Relaxed structures from a DFT study of interstitial H in amorphous In-Ga-Zn oxide (In:Ga:Zn = 1:4:1)

They can include metastable forms and reference structures, such as a clean host or a free molecule. Learned potentials proposed many of the starting structures, and made any amorphous part.

A periodic cell (Ga48HIn12O102Zn12, charge +1), relaxed in r2SCAN:
175
Lattice="12.8856 0 0 0 12.8856 0 0 0 12.8856" pbc="T T T"
In 11.889 8.261 0.049
In 1.757 3.376 0.116
O 9.747 4.402 0.155
O 12.213 3.06 0.273
O 7.389 3.413 0.32
Ga 1.955 7.861 0.289
O 4.571 12.231 0.276
O 3.918 4.117 0.378
Ga 6.352 0.193 0.451
Ga 9.034 2.58 0.617
O 5.806 8.457 0.643
O 8.374 0.776 0.8
Ga 1.803 10.812 0.928
O 5.446 1.723 1.015
O 3.636 6.734 1.002
O 2.871 9.291 1.035
Ga 11.443 11.685 1.011
O 12.412 0.37 1.206
Ga 10.332 6.014 1.336
O 8.201 9.023 1.337
O 12.813 10.427 1.266
O 0.609 7.53 1.485
Ga 7.377 7.312 1.617
Zn 6.435 10.07 1.586
In 3.76 0.753 1.736
O 1.54 4.614 1.826
O 6.847 11.86 1.789
O 10.871 8.001 1.901
Ga 4.396 8.205 1.867
O 9.9 11.294 1.889
O 2.092 1.999 1.962
Ga 11.681 3.252 2.101
Zn 3.524 5.109 2.057
O 2.184 12.199 2.078
O 10.08 2.372 2.154
Ga 8.543 12.474 2.211
O 11.563 5.06 2.357
O 8.749 6.116 2.356
Ga 0.809 0.663 2.525
O 5.92 6.922 2.73
Zn 9.697 9.46 2.725
Zn 0.392 5.979 2.794
In 12.635 9.036 2.94
O 4.974 9.638 2.861
O 12.872 2.395 3.299
Ga 1.647 3.414 3.295
O 3.49 4.002 3.704
H 3.371 11.763 3.679
O 4.248 1.168 3.815
O 6.189 3.902 3.779
O 8.441 0.237 3.916
O 3 6.968 3.936
Zn 9.748 1.732 3.962
O 8.696 8.386 4.011
O 11.219 10.099 4.015
Ga 9.198 6.668 4.053
O 1.442 9.825 4.057
O 0.198 7.431 4.234
O 0.766 0.115 4.34
Ga 4.917 2.794 4.443
O 1.129 4.811 4.478
Ga 6.05 6.651 4.51
O 3.449 11.651 4.648
In 4.949 9.986 4.829
O 9.255 3.405 4.862
Ga 7.553 3.943 4.892
Ga 1.999 8.21 4.856
O 11.044 0.844 5.024
Ga 2.997 5.391 4.963
O 10.599 6.086 5.042
Ga 1.519 11.448 4.96
O 7.733 5.912 5.104
Ga 4.807 0.201 5.357
Ga 12.736 1.577 5.361
O 6.057 11.654 5.389
Ga 7.83 12.206 5.385
O 6.207 8.324 5.457
O 6.143 1.499 5.584
O 4.804 5.898 5.694
Ga 12.047 7.185 5.718
Zn 8.076 8.936 5.746
Ga 10.738 10.365 5.731
O 8.852 10.689 5.707
O 11.9 3.335 5.843
O 1.485 2.518 5.889
Ga 10.438 4.394 5.93
O 3.577 8.925 5.931
O 4.242 3.305 6.214
Ga 0.6 4.251 6.299
O 11.212 8.658 6.488
O 1.21 8.02 6.607
O 7.069 3.891 6.705
O 2.323 5.152 6.741
O 1.358 11.2 6.747
O 8.367 0.289 6.948
O 3.708 0.592 6.893
O 12.502 5.851 6.884
In 10.502 0.466 6.959
Ga 2.918 2.287 7.003
Ga 5.349 4.589 7.045
Ga 8.11 5.955 7.083
O 11.216 11.425 7.139
Zn 7.02 1.993 7.2
O 8.64 7.737 7.186
In 5.106 7.798 7.192
O 12.597 0.955 7.334
O 9.56 4.916 7.493
In 2.357 9.593 7.576
Ga 1.833 6.634 7.68
O 6.376 6.19 7.771
Ga 10.275 8.18 7.986
O 4.057 10.872 7.959
Zn 0.082 11.924 8.083
O 0.131 3.84 8.289
O 3.405 7.464 8.31
O 10.351 2.03 8.428
Ga 3.351 12.5 8.422
O 6.28 9.123 8.509
Ga 12.189 2.27 8.6
Ga 12.106 5.438 8.743
O 5.172 4.221 8.845
Ga 8.076 12.732 8.751
O 2.778 2.361 8.91
O 9.506 9.504 9.026
O 6.39 12.149 8.986
O 11.009 6.929 9.078
O 7.415 1.641 9.15
O 0.879 6.315 9.226
Ga 5.42 10.614 9.166
O 1.702 12.641 9.177
Ga 7.859 8.734 9.422
O 2.157 9.475 9.612
O 8.022 6.98 9.844
O 12.498 10.893 9.812
In 9.228 2.876 9.902
Ga 4.013 3.316 9.932
In 6.318 5.712 9.916
O 9.375 12.359 9.915
Zn 9.607 5.924 9.975
O 4.186 0.004 10.13
Ga 1.693 1.297 10.187
O 11.011 4.468 10.223
Zn 3.391 8.138 10.195
Ga 5.933 0.824 10.276
O 12.72 1.602 10.267
In 10.559 10.717 10.429
O 8.163 4.523 10.513
Ga 1.659 5.648 10.698
O 3.257 4.74 10.778
O 4.993 7.184 10.83
Ga 1.013 10.239 10.779
O 4.682 10.215 10.831
O 5.212 2.415 11.023
O 7.543 9.403 11.165
O 6.946 0.082 11.605
O 2.536 6.989 11.643
Ga 3.823 11.712 11.587
O 9.802 1.961 11.749
Zn 5.752 8.789 11.67
Zn 8.935 0.12 11.782
O 2.197 1.741 11.848
O 0.59 4.71 11.768
Ga 11.595 4.592 12.038
O 5.943 5.063 11.968
O 0.694 8.873 11.98
O 10.308 9.261 11.966
O 2.028 11.332 11.991
In 11.84 1.233 12.135
Ga 4.204 5.872 12.155
O 10.886 12.176 12.16
Ga 7.963 4.967 12.364
Ga 8.646 8.645 12.427
O 11.18 6.354 12.554
Ga 5.539 3.222 12.759
O 8.103 6.809 12.791

A periodic cell (Ga48HIn12O102Zn12, charge +1), relaxed in HSE06:
175
Lattice="12.8856 0 0 0 12.8856 0 0 0 12.8856" pbc="T T T"
In 1.763 3.378 0.113
O 9.743 4.403 0.15
In 11.889 8.249 0.055
O 12.203 3.056 0.261
O 7.389 3.416 0.307
Ga 1.953 7.866 0.292
O 4.564 12.245 0.28
O 3.928 4.124 0.364
Ga 6.347 0.195 0.457
Ga 9.03 2.584 0.621
O 5.816 8.465 0.639
O 8.374 0.783 0.809
Ga 1.806 10.817 0.932
O 5.438 1.723 1.004
O 3.648 6.739 0.997
O 2.87 9.292 1.037
Ga 11.452 11.692 1.019
O 12.421 0.375 1.204
Ga 10.338 5.991 1.334
O 8.208 9.013 1.335
O 12.824 10.441 1.284
O 0.617 7.537 1.492
Ga 7.387 7.306 1.617
Zn 6.452 10.062 1.606
In 3.765 0.759 1.744
O 1.551 4.61 1.813
Ga 4.403 8.217 1.842
O 6.86 11.858 1.776
O 10.89 8.013 1.901
O 9.91 11.309 1.899
O 2.1 1.997 1.96
Zn 3.536 5.102 2.046
Ga 11.687 3.244 2.089
O 2.192 12.207 2.075
O 10.081 2.381 2.153
Ga 8.544 12.479 2.213
O 11.57 5.049 2.353
O 8.767 6.125 2.354
Ga 0.815 0.667 2.526
O 5.937 6.921 2.729
Zn 9.711 9.457 2.723
Zn 0.394 5.981 2.795
In 12.64 9.039 2.943
O 4.987 9.619 2.869
O 12.883 2.397 3.285
Ga 1.65 3.419 3.281
O 3.489 4.002 3.703
H 3.354 11.787 3.683
O 4.258 1.163 3.816
O 6.197 3.867 3.773
O 8.441 0.231 3.92
Zn 9.736 1.742 3.964
O 2.99 6.974 3.962
O 8.698 8.384 4.009
O 11.226 10.09 4.02
Ga 9.194 6.67 4.052
O 1.433 9.828 4.073
O 0.192 7.441 4.242
O 0.759 0.117 4.341
Ga 4.916 2.788 4.448
O 1.133 4.803 4.469
Ga 6.044 6.671 4.509
O 3.44 11.657 4.645
In 4.934 9.992 4.822
O 9.242 3.416 4.866
Ga 7.542 3.952 4.897
Ga 1.991 8.217 4.869
O 11.038 0.871 5.037
Ga 2.993 5.391 4.958
O 10.591 6.09 5.042
Ga 1.513 11.452 4.967
O 7.723 5.918 5.098
Ga 4.804 0.2 5.364
Ga 12.733 1.585 5.369
O 6.049 11.65 5.379
Ga 7.823 12.206 5.389
O 6.194 8.334 5.458
O 6.138 1.486 5.6
O 4.809 5.893 5.681
Ga 12.037 7.184 5.715
Zn 8.069 8.941 5.736
Ga 10.731 10.363 5.729
O 8.849 10.692 5.699
O 11.895 3.351 5.835
O 1.474 2.518 5.909
Ga 10.428 4.399 5.924
O 3.584 8.944 5.943
O 4.24 3.302 6.214
Ga 0.597 4.256 6.291
O 11.207 8.656 6.489
O 1.225 8.032 6.619
O 7.055 3.89 6.701
O 2.317 5.159 6.728
O 1.355 11.195 6.751
O 3.702 0.593 6.899
O 12.515 5.861 6.88
O 8.373 0.273 6.962
In 10.501 0.469 6.956
Ga 2.916 2.288 7.004
Ga 5.344 4.595 7.036
Ga 8.095 5.975 7.071
O 11.212 11.435 7.122
Zn 7.027 1.994 7.203
O 8.638 7.748 7.182
In 5.109 7.81 7.193
O 12.577 0.961 7.343
O 9.538 4.931 7.476
In 2.36 9.602 7.58
Ga 1.839 6.636 7.675
O 6.366 6.198 7.758
Ga 10.274 8.177 7.984
O 4.047 10.88 7.986
Zn 0.079 11.925 8.084
O 0.11 3.837 8.278
O 3.414 7.462 8.299
O 10.337 2.018 8.446
Ga 3.352 12.511 8.434
O 6.278 9.125 8.517
Ga 12.171 2.273 8.61
Ga 12.123 5.442 8.739
O 5.166 4.239 8.839
Ga 8.078 12.727 8.763
O 2.784 2.37 8.91
O 9.514 9.482 9.044
O 6.395 12.145 9
O 11.008 6.915 9.056
O 7.419 1.63 9.159
O 0.895 6.298 9.223
Ga 5.421 10.616 9.174
O 1.703 12.663 9.178
Ga 7.861 8.718 9.42
O 2.145 9.463 9.608
O 8.012 6.958 9.816
O 12.494 10.889 9.827
In 9.217 2.849 9.923
Ga 4.018 3.327 9.929
In 6.31 5.712 9.908
Zn 9.594 5.88 9.899
O 9.359 12.325 9.934
O 4.193 0 10.138
Ga 1.686 1.316 10.182
O 11.019 4.462 10.22
Zn 3.379 8.117 10.185
Ga 5.934 0.819 10.285
O 12.714 1.607 10.275
In 10.562 10.705 10.44
O 8.168 4.506 10.502
Ga 1.662 5.644 10.707
O 3.262 4.748 10.774
O 4.988 7.176 10.83
Ga 1.013 10.228 10.783
O 4.689 10.221 10.838
O 5.217 2.419 11.01
O 7.552 9.371 11.163
O 6.943 0.087 11.616
Ga 3.828 11.711 11.593
O 2.527 6.987 11.65
Zn 5.753 8.783 11.664
Zn 8.935 0.111 11.796
O 2.199 1.77 11.832
O 9.799 1.954 11.755
O 0.596 4.699 11.767
O 5.95 5.061 11.948
Ga 11.599 4.59 12.028
O 0.685 8.876 11.995
O 10.313 9.251 11.971
O 2.036 11.317 11.992
In 11.833 1.231 12.136
Ga 4.21 5.87 12.15
O 10.896 12.177 12.169
Ga 7.966 4.965 12.348
Ga 8.653 8.633 12.431
O 11.201 6.343 12.575
Ga 5.543 3.222 12.747
O 8.105 6.8 12.792

A periodic cell (Ga48HIn12O102Zn12, charge +1), relaxed in r2SCAN:
175
Lattice="12.8856 0 0 0 12.8856 0 0 0 12.8856" pbc="T T T"
In 1.766 3.336 0.132
O 9.741 4.395 0.143
In 11.896 8.274 0.057
O 12.197 3.054 0.268
O 7.369 3.419 0.314
Ga 1.954 7.844 0.285
O 4.553 12.424 0.29
O 3.944 4.093 0.382
Ga 6.38 0.162 0.483
Ga 9.037 2.584 0.611
O 5.815 8.422 0.645
O 8.32 0.789 0.843
Ga 1.735 10.755 0.891
O 3.627 6.713 0.99
O 2.875 9.281 1.017
Ga 11.399 11.67 1.002
O 12.343 0.366 1.206
O 5.515 1.774 1.214
O 12.743 10.381 1.234
O 8.212 8.998 1.335
Ga 10.363 6.035 1.351
O 0.616 7.524 1.49
Ga 7.373 7.282 1.604
Zn 6.482 10.011 1.655
O 1.569 4.583 1.82
O 6.831 11.832 1.816
H 6.003 2.206 1.95
O 10.871 7.979 1.905
Ga 4.391 8.181 1.857
O 9.864 11.283 1.895
In 3.702 0.557 1.957
O 2.116 1.949 1.984
O 2.04 12.151 2.021
O 10.069 2.373 2.149
Ga 11.676 3.25 2.097
Zn 3.55 5.085 2.063
Ga 8.532 12.472 2.248
O 8.754 6.094 2.338
O 11.577 5.055 2.361
Ga 0.754 0.652 2.518
O 5.915 6.844 2.707
Zn 9.697 9.435 2.738
Zn 0.417 5.96 2.798
O 5.027 9.548 2.882
In 12.66 9.038 2.961
O 12.868 2.389 3.277
Ga 1.675 3.377 3.292
O 6.286 3.542 3.619
O 3.53 3.982 3.711
O 8.42 0.267 3.932
O 4.245 1.143 3.862
O 2.996 6.954 3.923
Zn 9.754 1.749 3.973
Ga 9.173 6.659 4.04
O 8.631 8.367 3.982
O 11.204 10.066 4.006
O 1.474 9.811 4.059
O 0.199 7.414 4.237
O 0.787 0.119 4.332
Ga 4.925 2.73 4.529
O 1.142 4.786 4.455
Ga 6.028 6.754 4.506
O 9.258 3.436 4.836
Ga 7.537 3.929 4.814
In 4.847 10.046 4.816
O 3.53 11.656 4.829
Ga 2 8.194 4.861
Ga 1.7 11.488 4.901
O 11.047 0.829 5.01
Ga 3.01 5.375 4.952
O 7.68 5.889 5.048
O 10.571 6.103 5.042
Ga 4.738 0.096 5.419
Ga 12.749 1.547 5.361
O 6.102 11.606 5.436
Ga 7.826 12.198 5.394
O 6.181 8.374 5.464
O 4.821 5.878 5.646
O 6.052 1.437 5.658
Ga 12.043 7.187 5.72
Zn 8.054 8.974 5.72
Ga 10.761 10.371 5.731
O 8.883 10.695 5.682
O 11.888 3.322 5.83
O 1.482 2.515 5.891
Ga 10.438 4.404 5.926
O 3.565 8.871 5.963
O 4.215 3.331 6.233
Ga 0.589 4.244 6.276
O 11.213 8.662 6.488
O 7.031 3.877 6.626
O 1.194 7.998 6.618
O 2.304 5.152 6.722
O 1.314 11.204 6.697
In 10.494 0.466 6.944
O 12.454 5.819 6.859
O 8.363 0.297 6.95
O 3.705 0.639 6.988
Ga 2.896 2.305 7.033
Ga 5.342 4.607 7.04
Ga 8.083 5.948 7.026
O 8.623 7.726 7.131
Zn 6.978 1.995 7.206
In 5.102 7.834 7.201
O 11.196 11.425 7.157
O 12.585 0.956 7.33
O 9.516 4.907 7.482
In 2.318 9.629 7.537
O 6.361 6.19 7.749
Ga 1.859 6.631 7.683
Ga 10.243 8.167 7.959
O 4.032 10.872 8.006
Zn 0.079 11.919 8.051
O 0.123 3.834 8.281
O 3.442 7.38 8.333
O 10.332 2.026 8.422
Ga 3.324 12.502 8.451
Ga 12.167 2.273 8.59
O 6.253 9.129 8.553
Ga 12.111 5.437 8.728
Ga 8.066 12.733 8.738
O 5.202 4.194 8.848
O 2.735 2.406 8.94
O 10.995 6.919 9.047
O 9.486 9.491 9.012
O 6.384 12.151 9.022
O 7.397 1.643 9.157
O 0.882 6.298 9.217
Ga 5.396 10.625 9.206
O 1.674 12.64 9.2
Ga 7.843 8.745 9.443
O 2.151 9.445 9.58
O 8.013 6.983 9.829
O 12.495 10.88 9.801
In 9.219 2.865 9.903
Ga 4.014 3.319 9.931
In 6.306 5.737 9.899
Zn 9.583 5.891 9.89
O 9.348 12.342 9.915
O 4.171 0.041 10.149
Ga 1.654 1.313 10.182
O 11.002 4.461 10.216
Zn 3.371 8.112 10.173
Ga 5.93 0.818 10.271
O 12.682 1.604 10.263
In 10.554 10.705 10.406
O 8.149 4.515 10.502
Ga 1.659 5.621 10.69
O 3.282 4.752 10.781
O 4.989 7.215 10.837
Ga 1.023 10.232 10.751
O 4.695 10.294 10.903
O 5.195 2.404 11.059
O 7.54 9.412 11.181
O 6.931 0.113 11.634
O 2.518 6.98 11.631
Ga 3.797 11.787 11.619
Zn 5.734 8.826 11.689
Zn 8.925 0.102 11.78
O 2.161 1.716 11.849
O 9.771 1.943 11.758
O 0.603 4.67 11.756
Ga 11.604 4.59 12.027
O 5.947 5.098 11.951
O 0.709 8.891 11.988
O 10.311 9.251 11.955
O 2.022 11.328 11.979
In 11.824 1.225 12.135
Ga 4.199 5.907 12.144
O 10.844 12.167 12.153
Ga 7.998 4.975 12.348
Ga 8.653 8.634 12.423
O 11.213 6.346 12.568
Ga 5.55 3.31 12.685
O 8.11 6.805 12.775

A periodic cell (Ga48HIn12O102Zn12, charge +1), relaxed in HSE06:
175
Lattice="12.8856 0 0 0 12.8856 0 0 0 12.8856" pbc="T T T"
In 1.771 3.344 0.126
O 9.739 4.396 0.137
In 11.897 8.265 0.058
O 12.186 3.051 0.255
O 7.37 3.426 0.303
Ga 1.953 7.851 0.288
O 4.55 12.439 0.296
O 3.958 4.105 0.372
Ga 6.379 0.171 0.49
Ga 9.035 2.59 0.612
O 5.822 8.44 0.643
O 8.318 0.798 0.851
Ga 1.736 10.764 0.891
O 3.638 6.722 0.987
O 2.871 9.286 1.019
Ga 11.407 11.675 1.007
O 12.351 0.369 1.201
O 5.517 1.785 1.208
O 12.753 10.391 1.247
O 8.216 8.99 1.336
Ga 10.374 6.031 1.353
O 0.621 7.533 1.495
Ga 7.384 7.28 1.607
Zn 6.492 10.009 1.672
O 1.58 4.582 1.806
Ga 4.395 8.2 1.832
O 6.844 11.832 1.802
H 5.995 2.219 1.942
O 10.885 7.982 1.897
O 9.875 11.295 1.903
In 3.698 0.569 1.952
O 2.119 1.952 1.978
O 2.046 12.164 2.012
O 10.069 2.383 2.146
Ga 11.679 3.247 2.084
Zn 3.559 5.084 2.056
Ga 8.534 12.474 2.246
O 8.77 6.101 2.336
O 11.586 5.049 2.351
Ga 0.757 0.657 2.518
O 5.934 6.848 2.707
Zn 9.712 9.429 2.735
Zn 0.42 5.963 2.8
O 5.032 9.536 2.892
In 12.669 9.041 2.963
O 12.875 2.393 3.26
Ga 1.674 3.383 3.275
O 6.279 3.536 3.633
O 3.522 3.979 3.71
O 8.427 0.252 3.936
O 4.254 1.135 3.853
Zn 9.745 1.753 3.971
Ga 9.168 6.655 4.041
O 2.982 6.954 3.95
O 8.64 8.361 3.982
O 11.213 10.056 4.009
O 1.469 9.813 4.072
O 0.192 7.425 4.244
O 0.784 0.123 4.333
O 1.142 4.775 4.447
Ga 4.92 2.722 4.533
Ga 6.02 6.755 4.504
O 9.241 3.435 4.84
Ga 7.524 3.933 4.824
In 4.838 10.049 4.812
O 3.526 11.655 4.839
Ga 3.004 5.369 4.95
Ga 1.994 8.199 4.875
Ga 1.696 11.491 4.91
O 11.043 0.852 5.024
O 7.675 5.889 5.048
O 10.564 6.098 5.04
Ga 4.735 0.092 5.417
Ga 12.747 1.55 5.371
O 6.1 11.602 5.421
Ga 7.826 12.189 5.396
O 6.171 8.37 5.463
O 4.821 5.868 5.636
O 6.04 1.429 5.664
Ga 12.03 7.181 5.714
Zn 8.048 8.969 5.71
Ga 10.757 10.363 5.726
O 8.882 10.689 5.678
O 11.882 3.335 5.822
O 1.467 2.513 5.915
Ga 10.424 4.401 5.918
O 3.576 8.887 5.976
O 4.21 3.326 6.234
Ga 0.582 4.247 6.27
O 11.209 8.655 6.487
O 7.016 3.869 6.626
O 1.213 8.009 6.628
O 2.295 5.155 6.712
O 1.317 11.198 6.703
In 10.493 0.465 6.944
O 12.471 5.83 6.857
O 8.369 0.277 6.96
O 3.699 0.638 6.991
Ga 2.894 2.303 7.035
Ga 5.336 4.61 7.032
Ga 8.073 5.966 7.02
O 8.625 7.734 7.131
O 11.194 11.432 7.136
Zn 6.982 1.988 7.202
In 5.105 7.842 7.202
O 12.565 0.959 7.341
O 9.498 4.916 7.464
In 2.326 9.636 7.54
O 6.354 6.195 7.737
Ga 1.863 6.631 7.678
Ga 10.246 8.165 7.959
O 4.024 10.879 8.034
Zn 0.077 11.918 8.051
O 0.099 3.829 8.273
O 3.45 7.373 8.321
O 10.319 2.009 8.442
Ga 3.328 12.513 8.463
Ga 12.152 2.272 8.602
O 6.253 9.131 8.559
Ga 12.123 5.439 8.723
Ga 8.068 12.73 8.749
O 5.186 4.22 8.844
O 2.741 2.413 8.94
O 10.994 6.904 9.029
O 9.497 9.47 9.031
O 6.39 12.149 9.034
O 7.4 1.633 9.162
O 0.896 6.281 9.215
Ga 5.399 10.628 9.213
O 1.678 12.659 9.202
Ga 7.847 8.731 9.441
O 2.14 9.433 9.574
Zn 9.575 5.862 9.842
O 8.003 6.964 9.804
O 12.491 10.877 9.816
In 9.212 2.85 9.919
Ga 4.013 3.331 9.929
In 6.298 5.739 9.892
O 9.334 12.309 9.93
O 4.179 0.039 10.157
Ga 1.65 1.329 10.181
O 11.005 4.455 10.216
Zn 3.357 8.088 10.161
Ga 5.933 0.817 10.279
O 12.678 1.608 10.274
In 10.558 10.695 10.417
O 8.153 4.503 10.495
Ga 1.657 5.62 10.7
O 3.279 4.756 10.785
O 4.983 7.207 10.838
Ga 1.025 10.223 10.752
O 4.707 10.303 10.91
O 5.2 2.413 11.045
O 7.549 9.382 11.179
O 6.929 0.123 11.645
O 2.51 6.978 11.64
Ga 3.806 11.786 11.625
Zn 5.737 8.819 11.682
Zn 8.924 0.097 11.789
O 2.169 1.749 11.834
O 9.767 1.938 11.761
O 0.603 4.666 11.76
O 5.952 5.098 11.932
Ga 11.602 4.59 12.02
O 0.701 8.895 11.999
O 10.316 9.247 11.962
O 2.034 11.316 11.978
In 11.815 1.225 12.137
Ga 4.202 5.904 12.142
O 10.851 12.171 12.16
Ga 8.004 4.976 12.336
Ga 8.658 8.627 12.429
O 11.222 6.341 12.578
Ga 5.556 3.317 12.67
O 8.108 6.801 12.777

A periodic cell (Ga48HIn12O102Zn12, charge +1), relaxed in r2SCAN:
175
Lattice="12.8856 0 0 0 12.8856 0 0 0 12.8856" pbc="T T T"
In 11.875 8.271 0.036
In 1.8 3.415 0.082
O 9.724 4.407 0.149
O 12.189 3.073 0.246
O 7.364 3.413 0.327
Ga 1.946 7.878 0.267
O 4.553 12.192 0.307
O 3.932 4.141 0.396
Ga 6.322 0.186 0.464
Ga 9.014 2.589 0.617
O 5.811 8.456 0.624
O 8.365 0.785 0.796
Ga 1.755 10.812 0.882
O 5.402 1.696 1.047
O 3.623 6.757 0.98
O 2.857 9.316 1.007
Ga 11.396 11.675 0.967
O 12.308 0.399 1.169
O 12.767 10.428 1.229
Ga 10.317 6.021 1.323
O 8.199 9.023 1.324
O 0.603 7.546 1.467
Ga 7.36 7.313 1.595
Zn 6.452 10.069 1.6
In 3.76 0.66 1.84
O 1.544 4.646 1.799
Ga 4.387 8.225 1.833
O 6.839 11.872 1.811
O 2.129 2.035 1.916
O 10.867 8.008 1.894
O 9.875 11.296 1.882
O 2.045 12.254 1.976
Ga 11.67 3.27 2.069
Zn 3.543 5.151 2.072
O 10.072 2.391 2.154
Ga 8.535 12.496 2.214
Ga 0.785 0.76 2.344
O 11.56 5.072 2.341
O 8.74 6.125 2.344
O 5.913 6.884 2.704
Zn 9.697 9.466 2.717
Zn 0.389 5.993 2.775
In 12.641 9.044 2.923
O 5.016 9.592 2.856
O 0.001 2.377 3.247
Ga 1.663 3.445 3.25
O 3.495 4.01 3.693
O 6.193 3.82 3.762
O 8.489 0.255 3.924
O 4.065 1.192 3.899
O 2.995 6.933 3.908
Zn 9.794 1.743 3.967
Ga 9.182 6.688 4.037
O 8.685 8.406 3.998
O 1.495 9.793 3.999
O 11.242 10.118 4.001
O 0.197 7.435 4.217
O 1.106 0.239 4.373
H 1.973 0.698 4.458
Ga 4.902 2.762 4.475
O 1.125 4.803 4.463
Ga 6.043 6.694 4.493
Ga 2.01 8.178 4.837
In 4.906 10.036 4.803
O 3.568 11.642 4.837
O 9.259 3.403 4.875
Ga 7.548 3.943 4.876
Ga 1.779 11.355 4.932
O 11.138 0.818 4.985
Ga 3.015 5.376 4.963
O 10.588 6.117 5.023
O 7.72 5.914 5.087
Ga 4.749 0.123 5.39
Ga 12.715 1.681 5.443
O 6.197 8.353 5.438
O 6.12 11.633 5.413
Ga 7.851 12.197 5.37
O 6.061 1.468 5.569
O 4.812 5.91 5.679
Ga 12.053 7.208 5.71
Zn 8.057 8.978 5.725
Ga 10.768 10.375 5.723
O 8.894 10.7 5.7
O 11.891 3.382 5.813
O 1.488 2.537 5.908
Ga 10.423 4.441 5.922
O 3.564 8.888 5.921
O 4.215 3.35 6.222
Ga 0.597 4.298 6.291
O 11.223 8.676 6.487
O 1.197 8.003 6.588
O 7.05 3.871 6.686
O 2.307 5.173 6.732
O 1.287 11.162 6.68
O 8.365 0.313 6.929
In 10.494 0.474 6.933
O 12.45 5.852 6.866
O 3.716 0.654 6.973
Ga 5.355 4.607 7.044
Ga 2.92 2.331 7.051
Ga 8.104 5.99 7.064
O 11.214 11.447 7.137
Zn 6.971 1.975 7.163
In 5.104 7.815 7.168
O 8.636 7.765 7.158
O 12.576 0.995 7.331
O 9.539 4.94 7.483
In 2.341 9.608 7.543
Ga 1.858 6.658 7.686
O 6.375 6.2 7.756
Ga 10.267 8.194 7.973
O 4.027 10.883 7.974
Zn 0.081 11.929 8.052
O 0.111 3.857 8.269
O 3.427 7.456 8.316
O 10.323 2.05 8.399
Ga 3.342 12.516 8.447
O 6.269 9.133 8.5
Ga 12.153 2.303 8.608
Ga 12.097 5.459 8.734
Ga 8.05 12.745 8.727
O 2.746 2.416 8.944
O 5.154 4.247 8.85
O 9.494 9.521 9.006
O 6.368 12.158 8.988
O 7.378 1.647 9.133
O 11 6.948 9.072
O 0.876 6.32 9.208
Ga 5.404 10.617 9.159
O 1.673 12.667 9.155
Ga 7.851 8.751 9.409
O 2.122 9.458 9.574
O 8.021 6.996 9.822
O 12.479 10.904 9.788
In 9.181 2.878 9.874
In 6.316 5.732 9.909
O 9.346 12.375 9.895
Ga 4.014 3.339 9.952
Zn 9.601 5.933 9.971
O 4.165 0.011 10.156
Ga 1.664 1.315 10.179
O 11.006 4.477 10.207
Zn 3.398 8.169 10.183
Ga 5.913 0.829 10.28
O 12.688 1.614 10.251
In 10.54 10.733 10.406
O 8.153 4.535 10.503
Ga 1.653 5.676 10.693
Ga 0.993 10.237 10.744
O 3.239 4.743 10.816
O 4.994 7.196 10.823
O 4.657 10.211 10.823
O 5.201 2.421 11.041
O 7.54 9.419 11.151
O 6.912 0.079 11.616
O 2.534 7.02 11.62
Ga 3.81 11.709 11.602
O 9.757 1.972 11.726
Zn 5.753 8.804 11.659
Zn 8.897 0.125 11.767
O 2.15 1.745 11.844
O 0.584 4.736 11.762
Ga 11.589 4.604 12.021
O 5.941 5.07 11.958
O 0.678 8.885 11.963
O 10.298 9.274 11.951
O 2.005 11.332 11.952
In 11.787 1.256 12.098
O 10.845 12.182 12.126
Ga 4.213 5.893 12.15
Ga 7.938 4.967 12.358
Ga 8.639 8.649 12.413
O 11.162 6.362 12.54
Ga 5.519 3.207 12.793
O 8.099 6.812 12.773
